Relaxed structures from a DFT study of these cases:
- HfI4 adsorbed on a full inhibitor layer of trimethoxy(propyl)silane (bound by Si(nPr)(OMe)3 + H* → SiC5H13O2* + CH4O; 2.8 per nm²) on amorphous SiO2 with 4.1 OH per nm²
- the reaction O-H* + HfI4 → O-HfI3* + HI at a full inhibitor layer of trimethoxy(propyl)silane (bound by Si(nPr)(OMe)3 + H* → SiC5H13O2* + CH4O; 2.8 per nm²) on amorphous SiO2 with 4.1 OH per nm²
- the reaction O-[C5H13O2Si]* + HfI4 → O-HfI3* + [C5H13O2Si]I at a full inhibitor layer of trimethoxy(propyl)silane (bound by Si(nPr)(OMe)3 + H* → SiC5H13O2* + CH4O; 2.8 per nm²) on amorphous SiO2 with 4.1 OH per nm²
- HfI4 adsorbed on a full inhibitor layer of trimethoxy(propyl)silane (bound by Si(nPr)(OMe)3 + H* → SiC5H13O2* + CH4O; 2.8 per nm²), less one molecule per cell, on amorphous SiO2 with 4.1 OH per nm²
- the reaction O-H* + HfI4 → O-HfI3* + HI at a full inhibitor layer of trimethoxy(propyl)silane (bound by Si(nPr)(OMe)3 + H* → SiC5H13O2* + CH4O; 2.8 per nm²), less one molecule per cell, on amorphous SiO2 with 4.1 OH per nm²
- the reaction O-[C5H13O2Si]* + HfI4 → O-HfI3* + [C5H13O2Si]I at a full inhibitor layer of trimethoxy(propyl)silane (bound by Si(nPr)(OMe)3 + H* → SiC5H13O2* + CH4O; 2.8 per nm²), less one molecule per cell, on amorphous SiO2 with 4.1 OH per nm²

They can include metastable forms and reference structures, such as a clean host or a free molecule. Learned potentials proposed many of the starting structures, and made any amorphous part.

A slab (C15H48HfI4O66Si32), relaxed in r2SCAN+rVV10 with the first 34 atoms held:
166
Lattice="12.0481 0 0 -0.1842 12.0409 0 0 0 30" pbc="T T F"
H 6.495 8.504 6
H 1.397 2.37 6.221
H 5.891 4.253 6.189
H 11.44 11.547 6.236
O 0.269 11.591 6.618
O 0.771 2.226 6.933
O 8.161 3.645 7.092
H 10.633 4.226 7.212
Si 6.606 3.958 7.436
Si 6.571 8.685 7.449
Si 0.771 0.764 7.654
O 7.192 10.182 7.744
H 2.94 4.14 7.884
Si 9.444 3.98 8.027
O 5.941 2.668 8.148
O 7.549 7.546 8.092
O 5.076 8.57 8.086
O 2.237 0.405 8.21
O 6.488 5.182 8.481
O 9.145 0.083 8.704
O 11.695 0.874 8.784
O 9.067 5.368 8.81
O 3.884 10.753 8.875
O 9.703 2.679 8.951
Si 7.654 6.183 8.968
Si 7.948 10.878 9.001
Si 3.326 0.06 9.346
Si 10.2 1.178 9.301
Si 4.285 9.267 9.312
O 8.806 9.659 9.647
O 2.968 8.441 9.835
O 6.863 11.426 10.101
O 5.329 9.28 10.562
O 2.308 11.819 10.685
Si 3.026 4.299 9.332
O 3.033 5.893 9.478
O 4.476 1.16 9.663
Si 5.373 2.508 9.669
O 4.391 3.739 9.996
O 1.805 3.602 10.144
O 7.305 6.458 10.518
Si 2.851 7.027 10.583
O 6.557 2.611 10.794
O 10.348 1.083 10.902
Si 9.189 9.464 11.214
O 1.4 6.789 11.277
O 10.672 10.011 11.46
O 11.742 3.263 11.559
O 4.121 7.05 11.605
Si 1.313 3.323 11.663
O 9.02 7.947 11.724
Si 7.109 11.473 11.716
Si 10.493 2.318 11.936
O 9.071 3.152 11.851
Si 4.976 8.41 11.928
O 7.981 0.843 12.049
Si 7.61 2.406 12.013
Si 7.666 7.081 11.96
Si 1.983 0.303 12.119
O 8.154 10.325 12.097
O 1.971 1.934 12.207
O 0.292 11.842 12.309
O 6.411 7.966 12.515
O 1.721 4.583 12.632
Si 1.177 6.123 12.745
Si 11.405 10.618 12.762
O 5.876 11.342 12.761
O 4.011 9.28 12.886
O 7.962 5.939 13.04
O 2.709 11.621 13.237
O 0.25 9.378 13.293
O 10.768 1.807 13.431
O 11.726 6.081 13.372
O 7.095 2.762 13.504
H 9.326 3.855 13.625
O 1.93 7.205 13.714
O 10.338 11.247 13.815
Si 3.335 10.308 13.942
Si 1.123 8.504 14.333
Si 5.911 11.343 14.411
Si 10.315 0.677 14.505
O 9.3 4.227 14.517
Si 8.559 5.672 14.525
H 3.255 2.8 14.568
H 4.525 4.035 14.591
O 8.796 1.065 14.897
Si 7.405 1.93 14.902
Si 11.277 6.502 14.902
O 9.699 6.784 14.871
O 2.274 9.496 14.87
O 4.473 10.825 14.94
O 6.256 0.79 14.981
O 7.001 10.316 14.993
C 3.809 3.487 15.212
H 2.418 5.125 15.2
H 9.793 9.441 15.346
O 0.073 7.826 15.362
H 4.125 7.146 15.519
O 7.401 5.613 15.648
O 11.258 0.743 15.805
H 6.923 6.45 15.841
H 4.381 2.895 15.929
C 2.868 4.445 15.931
O 11.669 5.342 15.95
O 5.976 7.951 15.872
H 1.33 2.939 16.099
H 7.229 3.828 16.1
O 7.259 2.86 16.195
O 1.768 0.652 16.257
C 4.655 7.666 16.319
Si 6.84 9.299 16.284
H 3.803 0.795 16.439
C 9.498 9.427 16.393
H 3.454 5.071 16.608
H 4.108 8.58 16.565
O 8.298 8.685 16.559
C 1.767 3.723 16.73
O 0.084 10.521 16.692
H 9.389 10.457 16.747
Si 0.327 0.113 16.819
H 10.287 2.882 16.941
C 2.952 0.469 17.034
H 10.266 8.934 16.981
H 4.699 7.024 17.204
Si 0.371 4.782 17.256
H 2.263 6.986 17.337
H 2.915 11.455 17.288
H 1.7 9.43 17.384
H 5.147 10.651 17.435
H 7.379 11.928 17.485
H 2.192 3.212 17.598
H 9.336 4.259 17.584
C 0.677 9.681 17.679
C 6.098 10.191 17.726
C 10.063 3.484 17.82
H 0.095 8.761 17.755
H 2.912 1.054 17.959
O 11.289 4.122 18.289
C 7.039 11.268 18.293
O 0.765 5.983 18.353
C 2.042 6.655 18.352
H 5.86 9.465 18.514
H 9.88 0.424 18.582
C 12.031 0.601 18.566
H 9.698 2.859 18.632
H 12.008 1.691 18.671
H 2.809 5.972 18.724
H 0.698 10.153 18.665
H 7.934 10.781 18.691
H 10.518 10.951 18.873
H 5.694 0.596 18.987
I 9.533 6.905 19.031
H 1.96 7.51 19.019
C 10.549 12.021 19.108
H 0.826 0.292 19.198
C 6.567 0.068 19.38
H 7.255 0.817 19.777
Hf 11.551 5.379 20.204
H 6.051 11.482 20.211
C 10.577 0.163 20.611
I 1.697 3.676 20.687
H 10.617 1.219 20.887
H 9.444 11.795 20.967
H 11.197 11.693 21.145
I 0.471 7.452 21.68
I 9.851 4.027 21.819

A slab (C15H48O66Si32), relaxed in r2SCAN+rVV10 with the first 34 atoms held:
161
Lattice="12.0481 0 0 -0.1842 12.0409 0 0 0 30" pbc="T T F"
H 6.495 8.504 6
H 1.397 2.37 6.221
H 5.891 4.253 6.189
H 11.44 11.547 6.235
O 0.269 11.591 6.618
O 0.771 2.226 6.933
O 8.161 3.645 7.092
H 10.633 4.226 7.212
Si 6.606 3.958 7.436
Si 6.571 8.685 7.449
Si 0.771 0.764 7.654
O 7.192 10.182 7.744
H 2.94 4.14 7.884
Si 9.444 3.98 8.027
O 5.941 2.668 8.148
O 7.549 7.546 8.092
O 5.076 8.57 8.086
O 2.237 0.405 8.21
O 6.488 5.182 8.481
O 9.145 0.083 8.704
O 11.695 0.874 8.784
O 9.067 5.368 8.81
O 3.884 10.753 8.875
O 9.703 2.679 8.951
Si 7.654 6.183 8.968
Si 7.948 10.878 9.001
Si 3.326 0.06 9.346
Si 10.2 1.178 9.301
Si 4.285 9.267 9.312
O 8.806 9.659 9.647
O 2.968 8.441 9.835
O 6.863 11.426 10.101
O 5.329 9.28 10.562
O 2.308 11.819 10.685
Si 3.022 4.301 9.332
O 3.034 5.895 9.472
O 4.476 1.16 9.662
Si 5.368 2.51 9.666
O 4.386 3.738 9.994
O 1.802 3.612 10.151
O 7.306 6.464 10.518
Si 2.853 7.025 10.582
O 6.555 2.616 10.785
O 10.344 1.085 10.901
Si 9.205 9.468 11.21
O 1.407 6.787 11.282
O 10.685 10.021 11.459
O 11.741 3.263 11.561
O 4.128 7.044 11.599
Si 1.312 3.327 11.671
O 9.025 7.954 11.72
Si 7.119 11.467 11.716
O 9.062 3.155 11.849
Si 10.487 2.323 11.933
Si 4.975 8.407 11.923
O 7.971 0.846 12.043
Si 7.601 2.409 12.005
Si 7.668 7.093 11.957
Si 1.996 0.307 12.125
O 8.178 10.335 12.096
O 1.98 1.939 12.207
O 0.305 11.848 12.328
O 6.414 7.979 12.515
O 1.714 4.586 12.644
Si 1.174 6.127 12.753
Si 11.413 10.624 12.768
O 5.906 11.302 12.779
O 3.999 9.272 12.874
O 7.957 5.958 13.045
O 2.739 11.632 13.24
O 0.259 9.382 13.289
O 10.755 1.806 13.424
O 11.72 6.106 13.369
O 7.07 2.757 13.492
H 9.3 3.882 13.604
O 1.934 7.21 13.719
O 10.345 11.244 13.83
Si 3.344 10.304 13.938
Si 1.125 8.508 14.335
Si 5.941 11.312 14.425
Si 10.296 0.683 14.497
O 9.268 4.233 14.504
Si 8.558 5.691 14.527
H 4.465 4.241 14.731
H 3.259 2.949 14.795
O 8.769 1.059 14.87
Si 7.38 1.924 14.885
Si 11.283 6.507 14.912
O 9.697 6.803 14.878
O 2.272 9.511 14.871
O 4.505 10.774 14.939
O 6.243 0.771 14.98
O 7.05 10.317 15.046
H 2.283 5.214 15.317
C 3.791 3.693 15.395
O 0.063 7.85 15.363
H 4.168 7.282 15.528
H 9.906 9.453 15.626
O 7.407 5.641 15.66
O 11.204 0.774 15.816
O 11.66 5.342 15.938
H 6.937 6.478 15.87
O 6.033 7.994 16.014
O 1.744 0.742 16.117
H 4.406 3.163 16.125
H 7.234 3.821 16.081
C 2.809 4.634 16.082
H 3.785 0.904 16.169
O 7.216 2.854 16.179
C 4.674 7.759 16.369
Si 6.888 9.355 16.377
H 1.419 3.034 16.455
H 4.154 8.689 16.607
H 3.368 5.362 16.671
C 9.561 9.432 16.658
Si 0.342 0.226 16.784
C 2.973 0.6 16.825
H 10.023 3.049 16.826
O 8.325 8.737 16.76
O 0.09 10.63 16.753
C 1.786 3.923 16.981
H 9.477 10.459 17.026
H 2.959 11.601 17.12
H 4.638 7.095 17.235
H 10.287 8.898 17.265
Si 0.276 4.917 17.372
H 1.788 9.658 17.439
H 5.169 10.761 17.414
H 7.44 12.027 17.358
H 9.321 4.551 17.456
H 2.269 7.296 17.625
H 2.985 1.232 17.719
C 9.93 3.681 17.71
C 0.744 9.822 17.72
C 6.124 10.342 17.75
H 0.246 8.854 17.757
H 2.267 3.548 17.893
O 11.207 4.081 18.203
C 7.042 11.482 18.222
O 0.594 6.252 18.263
H 9.977 0.696 18.419
C 0.079 0.856 18.501
H 0.115 1.95 18.478
H 9.427 3.123 18.5
C 1.874 6.792 18.513
H 5.683 0.902 18.616
H 5.891 9.682 18.594
H 0.712 10.275 18.717
H 7.909 11.055 18.735
H 2.586 6.021 18.824
C 6.518 0.428 19.138
C 10.785 0.412 19.102
H 0.903 0.543 19.154
H 10.565 11.36 19.172
H 1.788 7.525 19.318
H 7.193 1.22 19.468
H 5.937 11.967 20.024
H 10.557 2.112 20.423
C 10.527 1.022 20.473
H 9.552 0.725 20.867
H 11.289 0.705 21.19

A slab (C15H48O66Si32), relaxed in r2SCAN+rVV10 with the first 34 atoms held:
161
Lattice="12.0481 0 0 -0.1842 12.0409 0 0 0 30" pbc="T T F"
H 6.495 8.504 6
H 1.397 2.37 6.221
H 5.891 4.253 6.189
H 11.44 11.547 6.235
O 0.269 11.591 6.618
O 0.771 2.226 6.933
O 8.161 3.645 7.092
H 10.633 4.226 7.212
Si 6.606 3.958 7.436
Si 6.571 8.685 7.449
Si 0.771 0.764 7.654
O 7.192 10.182 7.744
H 2.94 4.14 7.884
Si 9.444 3.98 8.027
O 5.941 2.668 8.148
O 7.549 7.546 8.092
O 5.076 8.57 8.086
O 2.237 0.405 8.21
O 6.488 5.182 8.481
O 9.145 0.083 8.704
O 11.695 0.874 8.784
O 9.067 5.368 8.81
O 3.884 10.753 8.875
O 9.703 2.679 8.951
Si 7.654 6.183 8.968
Si 7.948 10.878 9.001
Si 3.326 0.06 9.346
Si 10.2 1.178 9.301
Si 4.285 9.267 9.312
O 8.806 9.659 9.647
O 2.968 8.441 9.835
O 6.863 11.426 10.101
O 5.329 9.28 10.562
O 2.308 11.819 10.685
Si 3.031 4.302 9.33
O 3.059 5.896 9.477
O 4.478 1.157 9.662
Si 5.375 2.505 9.671
O 4.388 3.731 9.999
O 1.798 3.625 10.138
O 7.301 6.46 10.518
Si 2.854 7.027 10.58
O 6.554 2.605 10.802
O 10.336 1.076 10.901
Si 9.184 9.458 11.214
O 1.397 6.795 11.254
O 10.661 10.018 11.448
O 11.727 3.258 11.536
O 4.111 7.059 11.617
Si 1.294 3.339 11.651
O 9.011 7.943 11.73
Si 7.106 11.461 11.719
Si 10.491 2.306 11.94
O 9.066 3.137 11.865
Si 4.969 8.418 11.929
O 7.977 0.829 12.05
Si 7.604 2.391 12.023
Si 7.656 7.077 11.965
Si 1.968 0.324 12.104
O 8.148 10.313 12.101
O 1.97 1.955 12.193
O 0.267 11.887 12.262
O 6.402 7.966 12.521
O 1.675 4.6 12.626
Si 1.141 6.144 12.722
Si 11.412 10.643 12.729
O 5.882 11.318 12.775
O 4.001 9.301 12.881
O 7.941 5.93 13.046
O 0.319 9.427 13.201
O 2.668 11.641 13.247
O 11.674 6.153 13.301
O 10.794 1.804 13.432
O 7.095 2.727 13.519
H 9.336 3.838 13.609
O 1.899 7.212 13.705
O 10.366 11.244 13.818
H 3.672 3.27 13.912
Si 3.313 10.324 13.935
Si 1.105 8.534 14.29
Si 5.909 11.302 14.424
Si 10.354 0.676 14.517
O 9.306 4.206 14.502
Si 8.555 5.642 14.522
H 4.948 4.201 14.703
O 8.826 1.044 14.89
Si 7.429 1.894 14.911
C 4.064 3.584 14.882
Si 11.265 6.543 14.856
O 9.671 6.773 14.875
O 2.253 9.512 14.865
O 4.444 10.848 14.939
O 6.309 0.73 15.01
H 1.34 3.1 15.012
H 4.253 7.294 14.956
O 6.939 10.209 15.01
H 2.739 5.257 15.151
O -0.014 7.929 15.281
H 9.623 9.214 15.296
H 4.386 2.688 15.419
C 3.003 4.334 15.677
O 7.415 5.561 15.662
H 2.565 0.568 15.798
O 11.309 0.725 15.802
O 11.751 5.436 15.879
H 6.916 6.389 15.853
O 5.999 7.825 15.922
C 1.755 3.489 15.951
C 4.606 7.529 15.962
H 7.277 3.785 16.116
O 7.261 2.817 16.206
Si 6.757 9.231 16.324
H 4.03 8.368 16.356
C 9.42 9.359 16.355
H 2.031 2.619 16.544
H 3.435 4.644 16.635
H 4.452 6.661 16.603
H 9.359 10.43 16.552
O 8.222 8.696 16.739
O -0.019 10.566 16.82
C 2.576 0.317 16.863
Si 0.415 4.353 16.87
H 10.232 8.934 16.934
H 2.538 11.28 16.963
Si 11.963 0.115 17.17
H 1.71 6.845 17.23
H 3.42 0.831 17.327
H 1.463 9.242 17.345
O 11.329 3.312 17.376
O 1.383 0.743 17.511
H 9.754 4.686 17.454
H 4.839 10.23 17.504
H 9.011 0.691 17.671
C 5.913 10.149 17.702
H 6.288 11.181 17.66
H 9.342 2.996 17.76
C 0.595 9.733 17.79
C 10.097 3.762 17.931
H -0.106 8.961 18.119
O 0.943 5.157 18.193
C 1.739 6.324 18.194
H 2.777 6.076 18.431
H 9.012 11.161 18.426
C 9.403 0.186 18.562
H 6.054 7.452 18.613
C 10.916 0.409 18.669
H 0.933 10.297 18.667
H 11.118 1.444 18.963
H 10.208 3.941 19.004
H 1.365 7.006 18.961
H 4.5 8.157 19.074
C 6.148 9.57 19.105
C 5.574 8.169 19.284
H 7.222 9.55 19.314
H 11.136 11.833 19.482
H 7.578 0.502 19.703
C 8.652 0.677 19.793
H 5.701 10.241 19.845
H 8.806 1.747 19.943
H 5.717 7.811 20.304
H 9.002 0.163 20.692

A slab (C15H48HfI4O66Si32), relaxed in r2SCAN+rVV10 with the first 34 atoms held:
166
Lattice="12.0481 0 0 -0.1842 12.0409 0 0 0 30" pbc="T T F"
H 6.495 8.504 6
H 1.397 2.37 6.221
H 5.891 4.253 6.189
H 11.44 11.547 6.235
O 0.269 11.591 6.618
O 0.771 2.226 6.933
O 8.161 3.645 7.092
H 10.633 4.226 7.212
Si 6.606 3.958 7.436
Si 6.571 8.685 7.449
Si 0.771 0.764 7.654
O 7.192 10.182 7.744
H 2.94 4.14 7.884
Si 9.444 3.98 8.027
O 5.941 2.668 8.148
O 7.549 7.546 8.092
O 5.076 8.57 8.086
O 2.237 0.405 8.21
O 6.488 5.182 8.481
O 9.145 0.083 8.704
O 11.695 0.874 8.784
O 9.067 5.368 8.81
O 3.884 10.753 8.875
O 9.703 2.679 8.951
Si 7.654 6.183 8.968
Si 7.948 10.878 9.001
Si 3.326 0.06 9.346
Si 10.2 1.178 9.301
Si 4.285 9.267 9.312
O 8.806 9.659 9.647
O 2.968 8.441 9.835
O 6.863 11.426 10.101
O 5.329 9.28 10.562
O 2.308 11.819 10.685
Si 3.013 4.303 9.333
O 2.998 5.895 9.5
O 4.475 1.163 9.664
Si 5.364 2.515 9.664
O 4.38 3.744 9.992
O 1.792 3.6 10.136
O 7.326 6.447 10.531
Si 2.83 7.036 10.602
O 6.563 2.634 10.771
O 10.35 1.08 10.901
Si 9.201 9.475 11.213
O 1.386 6.814 11.32
O 10.682 10.028 11.447
O 11.747 3.25 11.575
O 4.112 7.056 11.61
Si 1.316 3.328 11.662
O 9.024 7.96 11.732
Si 7.118 11.48 11.712
O 9.088 3.162 11.841
Si 10.498 2.308 11.944
Si 4.974 8.411 11.923
O 7.985 0.857 12.014
Si 7.624 2.42 11.974
Si 7.672 7.093 11.969
Si 1.998 0.322 12.12
O 8.168 10.339 12.096
O 2.001 1.952 12.201
O 0.296 11.886 12.303
O 6.41 7.969 12.517
O 1.705 4.595 12.622
Si 11.434 10.638 12.739
Si 1.168 6.129 12.789
O 5.897 11.35 12.766
O 4.026 9.3 12.875
O 7.971 5.986 13.097
O 0.329 9.415 13.216
O 2.73 11.642 13.234
O 10.751 1.791 13.443
O 7.115 2.778 13.463
O 11.736 6.07 13.471
H 9.314 3.866 13.676
O 1.925 7.21 13.753
O 10.369 11.226 13.821
Si 3.36 10.332 13.933
Si 1.143 8.548 14.31
Si 5.927 11.375 14.413
Si 10.277 0.651 14.502
O 9.291 4.252 14.563
I 4.421 4.751 14.609
Si 8.603 5.71 14.556
H 2.006 2.99 14.728
O 8.733 1.014 14.809
Si 7.396 1.918 14.836
O 2.309 9.511 14.849
O 6.199 0.844 14.95
O 4.507 10.823 14.939
Si 11.321 6.569 14.993
O 9.72 6.811 14.953
O 7.083 10.42 15.005
H 4.473 7.832 15.202
O 0.028 7.983 15.333
H 0.348 2.998 15.374
C 1.39 2.739 15.587
O 7.429 5.773 15.731
O 1.549 1.344 15.844
O 11.049 0.712 15.897
H 7.071 6.711 15.915
H 10.276 9.908 15.957
O 7.304 2.923 16.093
O 11.767 5.532 16.139
O 6.311 8.091 16.127
C 4.88 8.002 16.199
H 1.728 3.324 16.446
Si 7.099 9.53 16.389
H 4.452 8.911 16.62
O 0.629 10.988 16.639
Si 0.419 0.532 16.691
Hf 6.075 4.249 16.696
O 8.58 8.987 16.707
H 2.09 7.065 16.835
H 4.617 7.16 16.839
C 9.739 9.797 16.896
H 2.662 10.821 17.068
H 9.476 10.786 17.282
H 5.361 10.924 17.384
H 2.629 5.525 17.463
H 1.645 9.412 17.452
C 1.691 10.501 17.456
H 10.394 9.298 17.611
Si 0.227 5.799 17.694
C 1.987 6.387 17.692
H 9.416 7.002 17.693
C 6.311 10.509 17.745
H 6.941 11.389 17.934
I 4.377 2.46 17.975
C 0.218 1.077 18.444
H 11.795 2.063 18.432
O -0.029 4.369 18.432
O 11.373 6.955 18.409
H 1.592 10.849 18.489
C 9.967 6.773 18.606
H 3.465 7.529 18.772
H 5.586 8.788 18.844
H 1.215 1.235 18.875
H 9.733 5.752 18.919
H 10.429 0.07 18.95
I 6.458 5.751 18.973
C 2.485 7.08 18.97
C 6.081 9.742 19.053
H 6.617 2.066 19.201
H 1.813 7.906 19.223
H 11.657 11.127 19.212
C 11.458 0.106 19.317
H 9.64 7.461 19.387
H 7.047 9.48 19.497
H 4.268 10.779 19.622
I 8.139 1.791 19.761
C 11.711 4.207 19.809
H 10.779 3.645 19.898
H 3.207 5.262 19.906
C 5.244 10.533 20.05
C 2.611 6.142 20.162
H 0.463 3.65 20.3
H 11.583 5.168 20.316
H 5.734 11.473 20.314
H 1.635 5.798 20.504
C 11.461 0.488 20.791
H 11.057 1.492 20.943
H 3.097 6.64 21.002
H 5.076 9.968 20.968
H 0.431 0.487 21.189
H 10.68 11.836 21.387

A slab (C15H47HfI3O66Si32), relaxed in r2SCAN+rVV10 with the first 34 atoms held:
164
Lattice="12.0481 0 0 -0.1842 12.0409 0 0 0 30" pbc="T T F"
H 6.495 8.504 6
H 1.397 2.37 6.221
H 5.891 4.253 6.189
H 11.44 11.547 6.235
O 0.269 11.591 6.618
O 0.771 2.226 6.933
O 8.161 3.645 7.092
H 10.633 4.226 7.212
Si 6.606 3.958 7.436
Si 6.571 8.685 7.449
Si 0.771 0.764 7.654
O 7.192 10.182 7.744
H 2.94 4.14 7.884
Si 9.444 3.98 8.027
O 5.941 2.668 8.148
O 7.549 7.546 8.092
O 5.076 8.57 8.086
O 2.237 0.405 8.21
O 6.488 5.182 8.481
O 9.145 0.083 8.704
O 11.695 0.874 8.784
O 9.067 5.368 8.81
O 3.884 10.753 8.875
O 9.703 2.679 8.951
Si 7.654 6.183 8.968
Si 7.948 10.878 9.001
Si 3.326 0.06 9.346
Si 10.2 1.178 9.301
Si 4.285 9.267 9.312
O 8.806 9.659 9.647
O 2.968 8.441 9.835
O 6.863 11.426 10.101
O 5.329 9.28 10.562
O 2.308 11.819 10.685
Si 3.02 4.308 9.33
O 3.024 5.9 9.492
O 4.477 1.161 9.663
Si 5.366 2.513 9.664
O 4.381 3.74 9.993
O 1.791 3.619 10.131
O 7.324 6.449 10.531
Si 2.839 7.034 10.598
O 6.562 2.629 10.774
O 10.35 1.083 10.902
Si 9.199 9.475 11.214
O 1.392 6.801 11.304
O 10.677 10.036 11.453
O 11.746 3.259 11.561
O 4.112 7.061 11.615
Si 1.315 3.334 11.654
O 9.021 7.961 11.733
Si 7.117 11.478 11.713
O 9.083 3.164 11.838
Si 10.498 2.317 11.937
Si 4.969 8.42 11.931
O 7.985 0.854 12.02
Si 7.623 2.417 11.979
Si 7.665 7.097 11.97
Si 1.999 0.322 12.116
O 8.167 10.338 12.099
O 1.998 1.952 12.178
O 0.301 11.881 12.311
O 6.407 7.977 12.519
O 1.706 4.591 12.627
Si 11.428 10.641 12.748
Si 1.168 6.129 12.776
O 5.896 11.345 12.77
O 4.019 9.302 12.89
O 7.954 5.989 13.1
O 0.301 9.405 13.233
O 2.744 11.65 13.221
O 10.76 1.809 13.437
O 11.724 6.074 13.428
O 7.119 2.773 13.471
H 9.298 3.872 13.667
O 1.92 7.215 13.739
O 10.374 11.246 13.831
Si 3.347 10.34 13.946
Si 1.13 8.541 14.317
Si 5.923 11.366 14.417
Si 10.304 0.676 14.51
O 9.269 4.248 14.557
Si 8.582 5.706 14.56
I 4.375 4.744 14.691
O 8.762 1.028 14.836
Si 7.413 1.917 14.845
H 2.779 2.22 14.797
H 1.019 2.496 14.8
O 9.714 6.797 14.949
O 2.281 9.527 14.859
O 4.497 10.832 14.946
O 6.224 0.832 14.953
Si 11.313 6.531 14.961
O 7.058 10.389 15.018
H 4.292 7.81 15.272
O 0.03 7.93 15.333
C 1.871 2.142 15.39
O 7.408 5.761 15.735
H 10.063 9.691 15.733
O 1.709 0.772 15.752
O 11.123 0.761 15.881
H 7.015 6.677 15.902
O 7.317 2.92 16.103
O 11.759 5.449 16.063
O 6.164 8.077 16.116
C 4.739 7.992 16.249
H 1.977 2.778 16.274
Si 6.99 9.484 16.393
O 0.272 10.695 16.649
Si 0.443 0.286 16.65
Hf 6.063 4.206 16.745
H 4.329 8.909 16.672
O 8.444 8.882 16.735
C 9.652 9.635 16.738
H 2.123 6.812 16.837
H 4.502 7.159 16.909
H 9.492 10.65 17.117
H 10.367 9.127 17.382
H 2.103 10.09 17.443
H 5.308 10.952 17.414
H 2.582 5.269 17.512
H 0.779 8.898 17.47
Si 0.183 5.635 17.635
H 9.412 6.934 17.648
C 1.028 9.95 17.598
C 1.963 6.156 17.702
C 6.25 10.503 17.749
H 6.923 11.359 17.902
I 4.483 2.386 18.063
O 11.878 4.189 18.303
C 0.469 0.899 18.389
H 0.543 1.988 18.398
O 11.367 6.808 18.372
C 9.953 6.69 18.563
H 0.775 10.239 18.622
H 1.402 0.533 18.836
H 3.445 7.25 18.823
H 9.676 5.682 18.88
H 5.4 8.894 18.92
H 10.871 11.428 18.946
H 10.437 1.019 18.952
I 6.461 5.751 18.996
C 2.437 6.855 18.985
C 6.039 9.769 19.078
C 11.314 0.418 19.217
H 1.795 7.716 19.192
H 9.654 7.396 19.338
H 6.995 9.371 19.434
C 11.601 3.977 19.678
H 10.755 3.292 19.759
H 4.442 11.036 19.809
H 3.038 5.032 19.993
C 5.416 10.666 20.139
H 0.419 3.531 20.171
H 11.35 4.908 20.194
C 2.466 5.94 20.201
H 6.044 11.539 20.331
H 1.459 5.646 20.5
C 11.561 0.47 20.72
H 11.823 1.477 21.048
H 0.158 11.854 20.993
H 2.928 6.438 21.054
H 5.275 10.134 21.081
H 10.682 0.15 21.284
